Relaxed surfaces of ErCuIn (P-62m)

Miller indices refer to the conventional cell with roughly a = 7.4 Å, c = 3.9 Å. A slab's termination, or an adsorbate's site, needn't be the most stable one. Unless it was free, the lattice is the bulk crystal's, which may come from another functional.

A (11-21) slab (12 Cu, 12 Er and 12 In atoms), relaxed in r2SCAN with the first 18 atoms held:
36
Lattice="8.3509 0 0 -1.5484 8.2061 0 0 0 24.6025" pbc="T T F"
In 0.028 0.034 10.34
Cu 1.751 2.113 10.304
Er 4.854 5.855 10.786
In 4.322 2.626 10.951
In 1.779 4.734 10.951
Er 7.4 2.978 11.394
Er 1.554 7.824 11.394
Cu 5.927 0.434 11.635
Cu -0.673 5.904 11.635
In 1.779 2.147 13.004
Cu 3.503 4.225 12.967
Er 6.605 7.968 13.45
In 6.073 4.739 13.615
In 3.531 6.847 13.615
Er 4.854 1.731 14.058
Er 0.801 5.09 14.058
Cu 7.678 2.546 14.299
Cu 1.079 8.017 14.299
Cu 0.026 0.031 7.705
In 5.161 6.226 7.697
In 2.617 0.565 8.143
In 0.07 2.677 8.143
Er 3.133 3.78 8.231
Er 5.693 0.916 8.706
Er -0.155 5.764 8.706
Cu 5.988 3.889 8.992
Cu 2.711 6.606 8.992
Cu 5.251 6.334 15.662
In 3.575 4.313 15.942
Er 1.565 1.888 16.024
In 6.922 0.701 16.398
In -0.595 6.932 16.398
Er 6.618 3.844 16.59
Er 2.55 7.216 16.59
Cu 4.449 1.839 16.7
Cu 0.983 4.713 16.7

A (20-21) slab (30 Cu, 30 Er and 30 In atoms), relaxed in r2SCAN with the first 28 atoms held:
90
Lattice="10.659 0 0 -5.1705 13.9182 0 0 0 27.5837" pbc="T T F"
Cu -1.213 3.509 11.741
Cu -3.798 10.468 11.741
Er 7.605 1.204 11.777
Er 5.02 8.163 11.777
In 2.195 6.701 12.561
In -0.39 13.66 12.561
Er -0.899 5.964 13.346
Er -3.485 12.923 13.346
Cu 6.861 6.508 13.382
Cu 4.275 13.467 13.382
Cu 5.488 2.039 13.792
In 2.788 2.053 13.826
In 7.525 3.812 13.758
Er 4.43 4.888 13.792
In 0.203 9.012 13.826
Cu 2.903 8.998 13.792
In 4.939 10.771 13.758
Er 1.845 11.847 13.792
Er -0.309 2.224 14.238
Cu 1.531 4.529 14.202
Er -2.895 9.183 14.238
Cu -1.054 11.488 14.202
In 7.525 0.761 15.022
In 4.939 7.72 15.022
Er 4.43 0.025 15.807
Cu 1.531 0.569 15.842
Er 1.845 6.984 15.807
Cu -1.054 7.528 15.842
In 7.336 4.727 7.828
Er 4.282 3.854 8.565
In -0.597 8.649 8.649
Er 1.75 10.836 8.589
In 2.007 1.634 8.655
Cu 1.437 4.316 8.748
In 5.305 6.916 8.769
Cu -1.112 11.313 8.778
In 2.754 13.9 8.804
Er 9.543 2.717 8.906
Cu 7.927 7.065 8.897
Cu 5.363 13.878 8.869
Er 6.923 9.792 8.967
Er 4.846 0.155 9.349
Cu 6.736 2.451 9.34
Er 2.214 7.083 9.337
Cu 4.124 9.336 9.389
In -0.666 5.665 9.888
In -3.192 12.667 9.942
Er 4.405 11.881 10.803
Er 6.959 4.944 10.949
Cu 4.052 5.479 10.888
Cu 1.488 12.421 10.883
Cu 2.721 0.982 11.3
In 4.73 2.74 11.338
Cu 0.133 7.906 11.277
In 2.142 9.693 11.349
In 0.056 1.005 11.36
Er 1.63 3.865 11.362
In -2.517 7.992 11.37
Er -0.93 10.823 11.378
In -0.408 4.814 16.209
Er 7.203 5.937 16.206
In 3.011 10.024 16.229
In -2.965 11.764 16.228
Er 4.631 12.888 16.221
Cu 8.299 3.022 16.299
In 5.621 3.063 16.254
Cu 5.692 10.002 16.29
Er 2.479 3.278 16.634
Cu 4.332 5.582 16.698
Cu 1.74 12.516 16.696
Er -0.116 10.207 16.786
In -2.934 8.811 17.646
In -0.301 1.831 17.695
Er 7.232 1.027 18.238
Cu 4.287 1.54 18.248
Er 4.652 7.998 18.24
Cu 1.75 8.457 18.192
Er -0.655 6.973 18.613
Cu 0.367 4.24 18.675
Cu -2.143 11.101 18.723
Er -3.193 13.825 18.676
In 2.438 5.848 18.813
Cu 7.046 6.43 18.813
In -0.175 12.815 18.785
Cu 4.465 13.352 18.827
In 8.383 4.053 18.921
In 5.793 10.973 18.937
Er 5.214 4.211 19.019
Er 2.582 11.14 18.995
In 2.338 2.865 19.759

A (21-31) slab (18 Cu, 18 Er and 18 In atoms), relaxed in r2SCAN with the first 21 atoms held:
54
Lattice="8.3509 0 0 0.2029 10.657 0 0 0 27.429" pbc="T T F"
Cu 1.079 9.427 11.585
In 6.073 6.082 11.742
In 1.779 3.419 11.798
Er 0.801 6.533 12.083
Er 8.153 1.221 12.826
Er 4.854 3.28 12.923
Cu 7.678 4.13 12.952
In 5.079 0.177 13.266
Cu 5.254 8.134 13.294
Cu 2.627 1.481 13.636
In 3.531 6.13 13.849
In 7.825 8.793 13.793
Er 2.552 9.244 14.134
Er 1.554 3.933 14.877
Er 6.605 5.991 14.974
Cu 1.079 6.841 15.003
Cu 6.802 0.188 15.345
In 6.831 2.889 15.317
Cu 4.378 4.193 15.687
In 1.022 0.848 15.844
In 5.282 8.842 15.9
In 2.566 0.681 7.769
In 6.945 8.706 7.767
Er 5.63 0.943 8.119
Er 4.854 6.487 8.818
Er 1.575 8.468 8.85
Cu 4.424 9.356 8.92
In 1.738 5.364 9.023
Cu 1.681 2.705 9.23
In 4.296 3.38 9.457
In 0.047 0.65 9.632
Cu 7.714 6.757 9.551
Er 7.392 3.815 10.069
Er 6.583 9.144 10.804
Er 3.086 0.554 10.91
Cu 5.936 1.425 10.872
Cu 3.512 5.359 11.214
In 3.509 8.055 11.241
Er 4.095 1.315 16.169
Er 3.313 6.627 16.895
Er 8.354 8.677 16.975
Cu 2.844 9.586 17.058
Cu 0.177 2.903 17.467
In 0.289 5.611 17.537
Cu 6.13 6.834 17.771
In 2.692 3.652 18.044
In 6.81 0.964 18.183
Er 5.805 4.059 18.156
Cu 4.246 1.525 18.821
Er 1.511 0.67 18.933
Er 4.981 9.228 18.889
Cu 4.198 6.448 19.347
In 2.008 8.103 19.44
Cu 8.04 9.403 19.519

A (0001) slab (9 Cu, 9 Er and 9 In atoms), relaxed in r2SCAN with the first 9 atoms held:
27
Lattice="7.4238 0 0 -3.7119 6.4292 0 0 0 24.8408" pbc="T T F"
In 1.907 0 11.464
In -0.953 1.651 11.464
Cu 3.712 2.143 11.464
Cu 0 4.286 11.464
In 2.758 4.778 11.464
Cu 0 0 13.376
Er 4.384 0 13.376
Er 1.52 2.632 13.376
Er -2.192 3.797 13.376
In 1.853 0 7.598
In -0.927 1.605 7.598
In 2.785 4.824 7.598
Cu 3.712 2.143 7.77
Cu 0 4.286 7.77
Er 4.393 0 9.506
Er 1.515 2.624 9.506
Er -2.197 3.805 9.506
Cu 0 0 9.608
In 1.923 0 15.325
In -0.962 1.666 15.325
In 2.75 4.764 15.325
Cu 3.712 2.143 15.377
Cu 0 4.286 15.377
Er 4.452 0 17.118
Er 1.486 2.574 17.118
Er -2.226 3.855 17.118
Cu 0 0 17.171
